Relaxed crystal structures

Te2SO3 (P-6m2), relaxed in r2SCAN+rVV10:
{"group": "P-6m2", "cell": {"a": 5.155, "c": 6.646}, "sites": [["Te", "1a", 0, 0, 0], ["Te", "1c", "1/3", "2/3", 0], ["S", "1f", "2/3", "1/3", 0.5], ["O", "3k", 0.5071, 0.4929, 0.5]]}

Te2SO3 (Pmn21), relaxed in r2SCAN+rVV10:
{"group": "Pmn2_1", "cell": {"a": 9.121, "b": 5.738, "c": 4.364}, "sites": [["Te", "4b", 0.1793, 0.2168, 0], ["S", "2a", 0, 0.4892, 0.265], ["O", "2a", 0, 0.0457, -0.0913], ["O", "4b", 0.2237, 0.1046, 0.3997]]}

TeO2 (Pbca), no spin, relaxed in r2SCAN+rVV10:
{"group": "Pbca", "cell": {"a": 12.159, "b": 5.359, "c": 5.61}, "sites": [["Te", "8c", 0.1177, 0.0205, 0.377], ["O", "8c", 0.0285, 0.6389, 0.1697], ["O", "8c", 0.1666, 0.2137, 0.0808]]}

Te2SO3 (P1), relaxed in r2SCAN+rVV10:
{"group": "P1", "cell": {"a": 8.5, "b": 29.666, "c": 4.868, "alpha": 87.8, "beta": 88.91, "gamma": 85.66}, "sites": [["Te", "1a", 0.2007, 0.0427, 0], ["Te", "1a", 0.7901, 0.0449, 0.0271], ["O", "1a", 0.0008, 0.0251, 0.141], ["O", "1a", 0.2955, 0.017, 0.3239], ["O", "1a", 0.7166, 0.0215, 0.3696], ["O", "1a", 0.1282, 0.1046, 0.2681], ["O", "1a", 0.8395, 0.106, 0.2714], ["S", "1a", -0.0179, 0.1104, 0.4419], ["O", "1a", -0.0118, 0.0742, 0.6634], ["O", "1a", -0.0294, 0.1554, 0.5544], ["Te", "1a", 0.3157, 0.9573, 0.5225], ["Te", "1a", 0.7195, 0.9601, 0.5477], ["O", "1a", 0.5069, 0.9797, 0.6529], ["O", "1a", 0.2049, 0.9831, 0.8287], ["O", "1a", 0.7944, 0.9828, 0.8746], ["O", "1a", 0.3822, 0.9023, 0.8413], ["O", "1a", 0.6688, 0.8996, 0.8202], ["S", "1a", 0.5286, 0.8964, 1.0095], ["O", "1a", 0.5265, 0.9362, 0.1965], ["O", "1a", 0.5352, 0.8544, 0.1649], ["Te", "1a", 0.1427, 0.2817, -0.0416], ["Te", "1a", 0.7327, 0.2853, -0.0295], ["O", "1a", -0.0591, 0.2634, 0.085], ["O", "1a", 0.2309, 0.2578, 0.293], ["O", "1a", 0.6511, 0.2613, 0.3043], ["O", "1a", 0.0687, 0.3425, 0.2098], ["O", "1a", 0.781, 0.3427, 0.2303], ["S", "1a", -0.0737, 0.3491, 0.3942], ["O", "1a", -0.0636, 0.3123, 0.6152], ["O", "1a", -0.086, 0.3936, 0.5017], ["Te", "1a", 0.2541, 0.1967, 0.4791], ["Te", "1a", 0.6645, 0.1998, 0.4854], ["O", "1a", 0.4511, 0.2168, 0.5973], ["O", "1a", 0.1605, 0.2204, 0.8045], ["O", "1a", 0.7341, 0.2236, 0.8119], ["O", "1a", 0.3325, 0.1358, 0.7661], ["O", "1a", 0.6205, 0.1365, 0.7589], ["S", "1a", 0.4774, 0.1312, 0.9373], ["O", "1a", 0.4679, 0.1672, 0.1422], ["O", "1a", 0.4893, 0.086, 0.0697], ["S", "1a", 0.3666, 0.3826, 1.0114], ["O", "1a", 0.2904, 0.3929, 0.7494], ["O", "1a", 0.4319, 0.3353, 1.0465], ["S", "1a", 0.0505, 0.8695, 0.6828], ["Te", "1a", 0.157, 0.8161, 1.0342], ["Te", "1a", 0.8999, 0.8258, 0.3809], ["S", "1a", 0.0465, 0.725, 0.7116], ["Te", "1a", 0.1582, 0.6692, 1.0545], ["Te", "1a", 0.9078, 0.6747, 0.4225], ["S", "1a", -0.0008, 0.5567, 0.82], ["Te", "1a", 0.2024, 0.5237, 1.1412], ["Te", "1a", 0.9952, 0.4933, 0.5291], ["S", "1a", 0.5114, 0.7928, 0.6919], ["Te", "1a", 0.6864, 0.7468, 1.01], ["Te", "1a", 0.4405, 0.737, 0.3841], ["S", "1a", 0.5395, 0.6414, 0.8292], ["Te", "1a", 0.6176, 0.5814, 1.1643], ["Te", "1a", 0.3687, 0.5989, 0.5333], ["Te", "1a", 0.5439, 0.4786, 0.47], ["Te", "1a", 0.6599, 0.4377, 0.9486]]}

Te2SO3 (P21), relaxed in r2SCAN+rVV10:
{"group": "P2_1", "cell": {"a": 9.129, "b": 4.637, "c": 33.302, "beta": 99.94}, "sites": [["Te", "2a", 0.0362, 0.1567, 0.1429], ["Te", "2a", 0.6458, 0.1529, 0.1398], ["O", "2a", 0.8306, 0.2398, 0.1212], ["O", "2a", 0.0923, 0.525, 0.126], ["O", "2a", 0.5712, 0.5255, 0.1223], ["O", "2a", 0.9975, 0.3988, 0.2008], ["O", "2a", 0.7288, 0.3978, 0.1968], ["S", "2a", 0.8652, 0.58, 0.2063], ["O", "2a", 0.8551, 0.8202, 0.1769], ["O", "2a", 0.8833, 0.673, 0.2486], ["Te", "2a", 0.0993, 0.652, 0.0679], ["Te", "2a", 0.4881, 0.6538, 0.0653], ["O", "2a", 0.307, 0.7334, 0.0858], ["O", "2a", 0.0521, 1.0245, 0.0866], ["O", "2a", 0.5632, 1.0256, 0.0818], ["O", "2a", 0.1161, 0.8917, 0.01], ["O", "2a", 0.3826, 0.8897, 0.0078], ["S", "2a", 0.2451, 1.0726, 0.0024], ["O", "2a", 0.2679, 0.3067, 0.0328], ["O", "2a", 0.2147, 0.1762, 0.9604], ["O", "2a", 0.3406, 0.6195, 0.2005], ["O", "2a", 0.5622, 0.9244, 0.2153], ["S", "2a", 0.4034, 0.9093, 0.1998], ["O", "2a", 0.3298, 0.0776, 0.2336], ["O", "2a", 0.3564, 0.0571, 0.1612], ["Te", "2a", 0.4629, 0.3709, 0.2675], ["Te", "2a", 0.5548, -0.0519, 0.3302], ["Te", "2a", 0.8614, -0.0476, 0.3325], ["S", "2a", 0.9285, 0.2235, 0.3951], ["Te", "2a", 0.9848, -0.0909, 0.4569], ["Te", "2a", 0.2968, -0.1063, 0.4709], ["S", "2a", 0.3553, 0.2424, 0.5292], ["Te", "2a", 0.4124, -0.0835, 0.588], ["Te", "2a", 0.7224, -0.0954, 0.601], ["S", "2a", 0.7765, 0.2648, 0.658], ["Te", "2a", 0.8274, 0, 0.72]]}

Te2SO3 (P1), relaxed in r2SCAN+rVV10:
{"group": "P1", "cell": {"a": 9.284, "b": 27.931, "c": 4.614, "alpha": 92.78, "beta": 90.33, "gamma": 87.75}, "sites": [["Te", "1a", 0.183, 0.0434, 0.015], ["Te", "1a", 0.799, 0.0418, 0.0138], ["O", "1a", 0.9944, 0.0191, 0.0995], ["O", "1a", 0.2537, 0.0228, 0.3792], ["O", "1a", 0.735, 0.0208, 0.3769], ["O", "1a", 0.1129, 0.1099, 0.2787], ["O", "1a", 0.8494, 0.1088, 0.275], ["S", "1a", 0.98, 0.117, 0.4622], ["O", "1a", 0.9851, 0.0802, 0.6828], ["O", "1a", 0.9724, 0.1658, 0.5852], ["Te", "1a", 0.313, 0.9562, 0.4909], ["Te", "1a", 0.6895, 0.9545, 0.4908], ["O", "1a", 0.4994, 0.9809, 0.5978], ["O", "1a", 0.2335, 0.9759, 0.8607], ["O", "1a", 0.7672, 0.9741, 0.8599], ["O", "1a", 0.3766, 0.8916, 0.7281], ["O", "1a", 0.637, 0.89, 0.7317], ["S", "1a", 0.5071, 0.8866, 0.9212], ["O", "1a", 0.5037, 0.9301, 0.1269], ["O", "1a", 0.509, 0.8431, 1.0705], ["Te", "1a", 0.149, 0.2869, 0.0901], ["Te", "1a", 0.774, 0.2845, 0.0964], ["O", "1a", 0.9657, 0.2595, 0.1792], ["O", "1a", 0.2318, 0.2667, 0.4473], ["O", "1a", 0.7045, 0.2645, 0.4593], ["O", "1a", 0.083, 0.3499, 0.3599], ["O", "1a", 0.8218, 0.3506, 0.3478], ["S", "1a", 0.9498, 0.3582, 0.5454], ["O", "1a", 0.9518, 0.319, 0.755], ["O", "1a", 0.9464, 0.4054, 0.6791], ["Te", "1a", 0.28, 0.1994, 0.5623], ["Te", "1a", 0.6653, 0.1973, 0.5686], ["O", "1a", 0.4708, 0.2216, 0.6593], ["O", "1a", 0.2128, 0.2189, 0.9373], ["O", "1a", 0.7282, 0.2167, 0.947], ["O", "1a", 0.3467, 0.1304, 0.7813], ["O", "1a", 0.6103, 0.1292, 0.7847], ["S", "1a", 0.4788, 0.1221, 0.9634], ["O", "1a", 0.4761, 0.158, 0.2088], ["O", "1a", 0.4827, 0.0727, 0.0529], ["S", "1a", 0.5021, 0.3615, 0.0327], ["O", "1a", 0.3487, 0.3554, 0.9726], ["O", "1a", 0.5869, 0.3752, 0.7881], ["S", "1a", 0.4896, 0.4439, 0.3383], ["S", "1a", 0.2738, 0.4395, 0.4053], ["Te", "1a", 0.5487, 0.5078, -0.0059], ["Te", "1a", 0.8311, 0.4986, 0.1972], ["Te", "1a", 0.2082, 0.4998, 0.7918], ["Te", "1a", 0.8487, 0.5786, 0.5777], ["Te", "1a", 0.1854, 0.5811, 0.4617], ["Te", "1a", 0.4854, 0.6007, 0.462], ["Te", "1a", 0.8228, 0.6596, 0.2158], ["Te", "1a", 0.1142, 0.677, 0.0399], ["Te", "1a", 0.4542, 0.6809, -0.1367], ["Te", "1a", 0.1634, 0.7607, 0.3921], ["Te", "1a", 0.5234, 0.7576, 0.5465], ["Te", "1a", 0.8028, 0.7508, 0.7754], ["S", "1a", 0.1888, 0.8217, 0.0564], ["S", "1a", 0.834, 0.8171, 0.1545], ["S", "1a", -0.0168, 0.8595, 0.0102]]}

Te2SO3 (P21), relaxed in r2SCAN+rVV10:
{"group": "P2_1", "cell": {"a": 8.997, "b": 4.646, "c": 33.159, "beta": 96.95}, "sites": [["Te", "2a", 0.0104, 0, 0.1417], ["Te", "2a", 0.616, -0.0001, 0.1417], ["O", "2a", 0.8048, 0.0987, 0.1224], ["O", "2a", 0.0709, 0.3682, 0.1244], ["O", "2a", 0.5403, 0.368, 0.1243], ["O", "2a", 0.9737, 0.2526, 0.1998], ["O", "2a", 0.7035, 0.2537, 0.1996], ["S", "2a", 0.8397, 0.4381, 0.2017], ["O", "2a", 0.8249, 0.6412, 0.1672], ["O", "2a", 0.8561, 0.5983, 0.2402], ["Te", "2a", 0.0828, 0.4985, 0.0672], ["Te", "2a", 0.4773, 0.4985, 0.0671], ["O", "2a", 0.2884, 0.5916, 0.0858], ["O", "2a", 0.0262, 0.8688, 0.085], ["O", "2a", 0.5497, 0.8688, 0.0849], ["O", "2a", 0.1182, 0.7422, 0.0097], ["O", "2a", 0.3902, 0.7422, 0.0096], ["S", "2a", 0.2515, 0.9235, 0.0036], ["O", "2a", 0.2653, 0.1548, 0.0344], ["O", "2a", 0.2329, 0.0329, 0.962], ["O", "2a", 0.2135, 0.7535, 0.2231], ["O", "2a", 0.4878, 0.7608, 0.2239], ["S", "2a", 0.3443, 0.9069, 0.2119], ["O", "2a", 0.3525, 0.1996, 0.2356], ["O", "2a", 0.3273, -0.0107, 0.169], ["Te", "2a", 0.1332, 0.7535, 0.3002], ["Te", "2a", 0.6165, 0.7618, 0.2992], ["Te", "2a", 0.3755, 0.2206, 0.2983], ["Te", "2a", 0.8801, 1.3093, 0.3059], ["Te", "2a", 0.1777, 0.7615, 0.384], ["Te", "2a", 0.6524, 0.7571, 0.3836], ["Te", "2a", 0.4189, 0.3018, 0.3901], ["Te", "2a", 0.9178, 1.2107, 0.3872], ["S", "2a", 0.3264, 0.5818, 0.4865], ["S", "2a", 0.2651, -0.0835, 0.5237], ["S", "2a", 0.1658, 0.2504, 0.4878]]}

Te2SO3 (P21), relaxed in r2SCAN+rVV10:
{"group": "P2_1", "cell": {"a": 9.142, "b": 4.622, "c": 33.895, "beta": 101.81}, "sites": [["Te", "2a", 0.052, 0.1567, 0.1408], ["Te", "2a", 0.6629, 0.1551, 0.1388], ["O", "2a", 0.844, 0.2423, 0.1195], ["O", "2a", 0.1089, 0.5252, 0.1242], ["O", "2a", 0.5842, 0.5273, 0.1216], ["O", "2a", 1.0217, 0.3986, 0.1961], ["O", "2a", 0.7547, 0.4063, 0.1946], ["S", "2a", 0.8934, 0.5837, 0.203], ["O", "2a", 0.8784, 0.8263, 0.1742], ["O", "2a", 0.9241, 0.6756, 0.245], ["Te", "2a", 0.1072, 0.6532, 0.0668], ["Te", "2a", 0.4955, 0.6556, 0.065], ["O", "2a", 0.3165, 0.7386, 0.0848], ["O", "2a", 0.0598, 0.0261, 0.0848], ["O", "2a", 0.5723, 0.0283, 0.0816], ["O", "2a", 0.1193, 0.8928, 0.0096], ["O", "2a", 0.3857, 0.8921, 0.008], ["S", "2a", 0.2474, 0.0749, 0.0023], ["O", "2a", 0.2728, 0.3092, 0.0325], ["O", "2a", 0.2131, 0.1796, 0.9609], ["O", "2a", 0.3981, 0.5944, 0.2064], ["O", "2a", 0.6085, 0.9335, 0.2184], ["S", "2a", 0.4492, 0.8934, 0.2041], ["O", "2a", 0.3757, 0.0562, 0.2377], ["O", "2a", 0.3868, 0.028, 0.1657], ["Te", "2a", 0.5021, 0.346, 0.2729], ["S", "2a", 0.5797, -0.0224, 0.3251], ["Te", "2a", 0.8618, 0.9513, 0.3329], ["S", "2a", 0.9247, 0.2095, 0.3964], ["Te", "2a", 0.9889, 0.8914, 0.4577], ["Te", "2a", 0.302, 0.9114, 0.4759], ["S", "2a", 0.3459, 0.2408, 0.5357], ["Te", "2a", 0.4188, 0.9198, 0.5928], ["Te", "2a", 0.7262, 0.9518, 0.5981], ["Te", "2a", 0.7752, 0.3667, 0.6611], ["Te", "2a", 0.7986, 0.9868, 0.7239]]}

Te2SO3 (P21), relaxed in r2SCAN+rVV10:
{"group": "P2_1", "cell": {"a": 8.818, "b": 4.775, "c": 33.127, "beta": 99.71}, "sites": [["Te", "2a", 0.0411, 0.0018, 0.1436], ["Te", "2a", 0.6414, 0.0024, 0.1437], ["O", "2a", 0.8297, 0.1088, 0.1249], ["O", "2a", 0.1033, 0.3533, 0.125], ["O", "2a", 0.5564, 0.3539, 0.1249], ["O", "2a", 1.0146, 0.2663, 0.2015], ["O", "2a", 0.7387, 0.2712, 0.2011], ["S", "2a", 0.8786, 0.4476, 0.2026], ["O", "2a", 0.8579, 0.6432, 0.1674], ["O", "2a", 0.9014, 0.6099, 0.2411], ["Te", "2a", 0.0933, 0.5, 0.0682], ["Te", "2a", 0.4937, 0.5008, 0.0682], ["O", "2a", 0.3048, 0.6013, 0.0862], ["O", "2a", 0.0358, 0.854, 0.0874], ["O", "2a", 0.5747, 0.8551, 0.0873], ["O", "2a", 0.1184, 0.7528, 0.0111], ["O", "2a", 0.3957, 0.7529, 0.0111], ["S", "2a", 0.2536, 0.9303, 0.0058], ["O", "2a", 0.2738, 0.1518, 0.0375], ["O", "2a", 0.2272, 0.0446, 0.9643], ["O", "2a", 0.2597, 0.7894, 0.2288], ["O", "2a", 0.5392, 0.8189, 0.2303], ["S", "2a", 0.3827, 0.9505, 0.2158], ["O", "2a", 0.3896, 0.2395, 0.2345], ["O", "2a", 0.3641, 0.9806, 0.171], ["Te", "2a", 0.1559, 0.7764, 0.3069], ["Te", "2a", 0.6375, 0.8186, 0.2988], ["Te", "2a", 0.416, 0.2864, 0.3029], ["Te", "2a", 0.9148, 0.3434, 0.3065], ["Te", "2a", 0.2073, 0.8232, 0.3891], ["Te", "2a", 0.6886, 0.7229, 0.3859], ["S", "2a", 0.4848, 0.3553, 0.3795], ["Te", "2a", 0.9587, 0.2204, 0.3895], ["Te", "2a", 0.3562, 0.3497, 0.4856], ["S", "2a", 0.2573, 0.6956, 0.5289], ["S", "2a", 0.1541, -0.003, 0.4894]]}

Te2SO3 (P-1), relaxed in r2SCAN+rVV10:
{"group": "P-1", "cell": {"a": 5.352, "b": 6.693, "c": 7.478, "alpha": 70.85, "beta": 85.24, "gamma": 69.49}, "sites": [["Te", "2i", 0.1045, 0.1966, 0.0918], ["Te", "2i", 0.1918, 0.0773, 0.7744], ["S", "2i", 0.4783, 0.5653, 0.6179], ["O", "2i", 0.2395, 0.7683, 0.5651], ["O", "2i", 0.2763, 0.3905, 0.3735], ["O", "2i", 0.4455, 0.3837, 0.7823]]}
